Relaxed structures: Pnma YAlO3(100) on Pnma YCrO3(100)

1 cell of YAlO3(100) on 1 of YCrO3(100), with [001] along [001]; the film is strained by +2.2% and +1.1% in the plane and −1.1% along its normal. The learned potential PET-MAD placed the film on the substrate, for up to three pairs of terminations. DFT then relaxed up to 6 Å on each side of the interface, with the rest of the substrate held and the rest of the film rigid, and the same atoms of each slab alone.

The interface (14 Al, 14 Cr, 84 O and 28 Y atoms), relaxed in r2SCAN+rVV10:
140
Lattice="5.2268 0 0 0 7.5238 0 0 0 50.4" pbc="T T F"
O 3.489 0.15 6.783
O 3.488 3.614 6.78
O 0.537 1.883 7.389
Y 2.733 5.644 7.382
O 4.915 5.644 7.72
Cr 5.102 0.126 7.757
Cr 5.1 3.639 7.755
Y 2.654 1.884 7.9
O 1.548 4.156 8.735
O 1.55 7.13 8.735
O 4.228 0.383 9.438
O 4.226 3.375 9.434
Y 0.137 5.643 10.032
O 2.045 1.882 10.204
Cr 2.589 0.023 10.419
Cr 2.589 3.741 10.419
O 3.14 5.643 10.557
Y 5.125 1.881 10.844
O 1.024 4.178 11.548
O 1.025 7.107 11.549
O 3.621 0.408 12.116
O 3.621 3.354 12.116
Y 2.518 5.643 12.834
O 0.557 1.881 13.015
Cr 0 0 13.211
Cr 0 3.762 13.211
O 4.67 5.643 13.407
Y 2.709 1.881 13.589
O 1.606 4.17 14.307
O 1.606 7.116 14.307
O 4.219 0.408 14.879
O 4.219 3.354 14.879
Y 0.095 5.643 15.598
O 2.056 1.881 15.779
Cr 2.613 0 15.975
Cr 2.613 3.762 15.975
O 3.171 5.643 16.171
Y 5.132 1.881 16.352
O 1.008 4.17 17.071
O 1.008 7.116 17.071
O 3.621 0.408 17.642
O 3.621 3.354 17.642
Y 2.518 5.643 18.361
O 0.557 1.881 18.542
Cr 0 0 18.738
Cr 0 3.762 18.738
O 4.67 5.643 18.934
Y 2.709 1.881 19.116
O 1.606 4.17 19.834
O 1.606 7.116 19.834
O 4.221 0.406 20.401
O 4.221 3.356 20.401
Y 0.097 5.643 21.129
O 2.065 1.881 21.314
Cr 2.617 3.766 21.5
Cr 2.617 7.52 21.5
O 3.167 5.643 21.706
Y 5.134 1.881 21.875
O 1.019 4.164 22.598
O 1.019 7.122 22.598
O 3.629 0.402 23.147
O 3.629 3.36 23.147
Y 2.517 5.643 23.914
O 0.524 1.881 24.1
Cr 5.219 3.769 24.254
Cr 5.219 7.516 24.254
O 4.696 5.643 24.45
Y 2.699 1.881 24.602
O 1.599 4.134 25.372
O 1.599 7.152 25.372
O 4.149 0.377 25.876
O 4.149 3.385 25.876
Y 0.074 5.643 26.67
O 2.157 1.881 26.846
Al 2.624 3.775 26.953
Al 2.625 7.511 26.953
O 3.08 5.643 27.096
Y 5.173 1.881 27.23
O 1.086 4.099 28.026
O 1.086 7.187 28.026
O 3.702 0.341 28.489
O 3.702 3.421 28.489
Y 2.562 5.643 29.339
O 0.444 1.881 29.482
Al 0.001 3.767 29.577
Al 0.001 7.519 29.577
O 4.793 5.643 29.689
Y 2.676 1.881 29.827
O 1.527 4.098 30.665
O 1.526 7.188 30.666
O 4.139 0.335 31.107
O 4.139 3.427 31.107
Y 0.065 5.643 31.953
O 2.173 1.881 32.092
Al 2.616 0 32.2
Al 2.616 3.762 32.2
O 3.059 5.643 32.307
Y 5.166 1.881 32.446
O 1.091 4.103 33.293
O 1.093 7.183 33.296
O 3.705 0.34 33.729
O 3.705 3.422 33.729
Y 2.553 5.643 34.578
O 0.445 1.881 34.716
Al 0.002 0.001 34.824
Al 0.002 3.762 34.824
O 4.786 5.643 34.932
Y 2.679 1.881 35.07
O 1.527 4.102 35.917
O 1.525 7.183 35.92
O 4.14 0.341 36.353
O 4.14 3.422 36.354
Y 0.065 5.643 37.202
O 2.173 1.881 37.341
Al 2.616 0 37.448
Al 2.616 3.762 37.448
O 3.059 5.643 37.556
Y 5.166 1.881 37.695
O 1.091 4.103 38.541
O 1.093 7.183 38.545
O 3.719 0.34 38.981
O 3.72 3.421 38.982
Y 2.567 5.643 39.802
O 0.431 1.881 40.029
Al 5.225 3.786 40.1
Al 5.225 7.499 40.099
O 4.785 5.643 40.203
Y 2.734 1.881 40.353
O 1.558 4.088 41.078
O 1.555 7.196 41.081
O 4.13 0.302 41.691
O 4.129 3.459 41.69
O 2.373 1.88 42.64
Al 2.496 3.864 42.612
Y 0.054 5.646 42.578
Al 2.495 7.422 42.613
Y 0.186 1.883 42.923
O 3.053 5.642 42.86
O 0.971 3.878 43.613
O 0.971 7.411 43.614

The strained slab of Pnma YAlO3(100) alone (14 Al, 42 O and 14 Y atoms), relaxed in r2SCAN+rVV10:
70
Lattice="5.2268 0 0 0 7.5238 0 0 0 30.72" pbc="T T F"
O 4.264 0.117 6.59
O 4.264 3.649 6.589
O 2.192 1.882 7.332
Y 5.051 5.645 7.281
O 2.86 5.644 7.549
Al 2.747 0.107 7.583
Y 5.192 1.884 7.601
Al 2.747 3.658 7.582
O 1.109 4.059 8.489
O 1.109 7.229 8.49
O 3.677 0.324 9.118
O 3.678 3.439 9.117
Y 2.508 5.645 9.832
O 0.445 1.882 9.984
Al 0.011 0.028 10.092
Al 0.012 3.737 10.092
O 4.811 5.644 10.13
Y 2.662 1.882 10.392
O 1.522 4.098 11.188
O 1.521 7.19 11.189
O 4.155 0.326 11.662
O 4.155 3.439 11.661
Y 0.063 5.644 12.485
O 2.17 1.882 12.624
Al 2.613 0.002 12.731
Al 2.614 3.763 12.731
O 3.056 5.644 12.839
Y 5.164 1.883 12.977
O 1.089 4.104 13.824
O 1.09 7.184 13.828
O 3.703 0.341 14.261
O 3.703 3.423 14.261
Y 2.55 5.644 15.109
O 0.443 1.882 15.248
Al 0 0.002 15.355
Al 0 3.763 15.356
O 4.784 5.644 15.463
Y 2.676 1.883 15.602
O 1.524 4.103 16.449
O 1.523 7.185 16.452
O 4.137 0.342 16.885
O 4.137 3.423 16.885
Y 0.063 5.644 17.733
O 2.17 1.882 17.872
Al 2.613 0.002 17.98
Al 2.614 3.763 17.98
O 3.056 5.644 18.087
Y 5.164 1.883 18.226
O 1.089 4.104 19.073
O 1.09 7.184 19.076
O 3.717 0.341 19.513
O 3.717 3.423 19.513
Y 2.564 5.645 20.333
O 0.429 1.882 20.561
Al 5.223 3.787 20.631
Al 5.223 7.5 20.63
O 4.783 5.644 20.734
Y 2.732 1.882 20.885
O 1.556 4.089 21.61
O 1.553 7.197 21.612
O 4.127 0.303 22.223
O 4.127 3.46 22.222
Al 2.493 3.865 23.143
Y 0.052 5.647 23.11
Al 2.493 7.423 23.144
O 2.37 1.881 23.172
O 3.051 5.643 23.391
Y 0.183 1.884 23.454
O 0.969 3.879 24.144
O 0.968 7.412 24.146
